Relaxed surfaces of SiC (P63mc)

Miller indices refer to the conventional cell with roughly a = 3.1 Å, c = 5.0 Å. A slab's termination, or an adsorbate's site, needn't be the most stable one. Unless it was free, the lattice is the bulk crystal's, which may come from another functional.

A (10-16) slab (52 C and 52 Si atoms), relaxed in r2SCAN with the first 42 atoms held:
104
Lattice="6.1508 0 0 0 16.7586 0 0 0 24.7469" pbc="T T F"
C 1.538 13.857 10.336
C 4.613 13.857 10.336
Si 0 14.893 10.667
Si 3.075 14.893 10.667
C 0 3.785 10.871
C 3.075 3.785 10.871
Si 0 5.667 10.934
Si 3.075 5.667 10.934
C 0 11.318 11.139
C 3.075 11.318 11.139
Si 1.538 12.353 11.469
Si 4.613 12.353 11.469
C 1.538 1.245 11.673
C 4.613 1.245 11.673
Si 1.538 3.127 11.736
Si 4.613 3.127 11.736
C 1.538 8.778 11.941
C 4.613 8.778 11.941
Si 0 9.813 12.271
Si 3.075 9.813 12.271
Si 0 0.587 12.539
Si 3.075 0.587 12.539
C 0 15.464 12.476
C 3.075 15.464 12.476
C 0 6.238 12.743
C 3.075 6.238 12.743
Si 1.538 7.274 13.073
Si 4.613 7.274 13.073
C 1.538 12.924 13.278
C 4.613 12.924 13.278
Si 1.538 14.806 13.341
Si 4.613 14.806 13.341
C 1.538 3.698 13.545
C 4.613 3.698 13.545
Si 0 4.734 13.876
Si 3.075 4.734 13.876
C 0 10.385 14.08
C 3.075 10.385 14.08
Si 0 12.267 14.143
Si 3.075 12.267 14.143
C 0 1.159 14.348
C 3.075 1.159 14.348
C 1.559 16.528 6.949
C 4.592 16.528 6.949
Si 1.148 1.449 7.102
Si 5.003 1.449 7.102
Si 0 15.723 7.486
C 0 13.939 7.736
Si 3.075 15.839 7.685
C 3.075 14.025 7.881
C 0 4.794 7.968
C 3.075 4.793 7.961
Si 1.541 5.524 8.455
Si 4.61 5.524 8.455
Si 1.522 13.26 8.457
Si 4.629 13.26 8.457
C 1.537 11.447 8.647
C 4.614 11.447 8.647
C 1.545 2.236 8.736
C 4.606 2.236 8.736
Si 0 3.287 9.025
Si 3.075 3.262 8.991
Si 0 10.666 9.229
Si 3.075 10.665 9.225
C 0 8.859 9.343
C 3.075 8.857 9.342
C 0 16.389 9.551
C 3.075 16.423 9.576
Si 1.531 0.653 9.837
Si 4.62 0.653 9.837
Si 1.538 8.232 10.04
Si 4.613 8.232 10.04
C 1.537 6.341 10.109
C 4.614 6.341 10.109
Si 1.596 2.2 14.719
Si 4.555 2.2 14.719
Si 1.526 9.671 14.849
Si 4.624 9.671 14.849
C 1.516 7.82 14.934
C 4.634 7.82 14.934
C 1.541 15.385 15.234
C 4.61 15.385 15.234
Si 0 16.311 15.16
Si 3.075 16.326 15.152
C 3.075 5.455 15.733
C 0 5.188 15.763
Si 3.075 7.244 15.823
Si 0 7.113 15.85
C 0 12.913 15.963
C 3.075 12.901 15.964
C 2.328 2.914 16.288
C 3.823 2.914 16.288
Si 1.635 4.563 16.424
Si 4.516 4.563 16.424
Si 1.542 13.942 16.609
Si 4.609 13.942 16.609
Si 0 11.32 16.695
Si 3.075 11.307 16.694
C 1.531 10.359 16.828
C 4.619 10.359 16.828
C 0 7.828 17.56
C 3.075 7.868 17.571
Si 1.531 8.662 17.559
Si 4.62 8.662 17.559
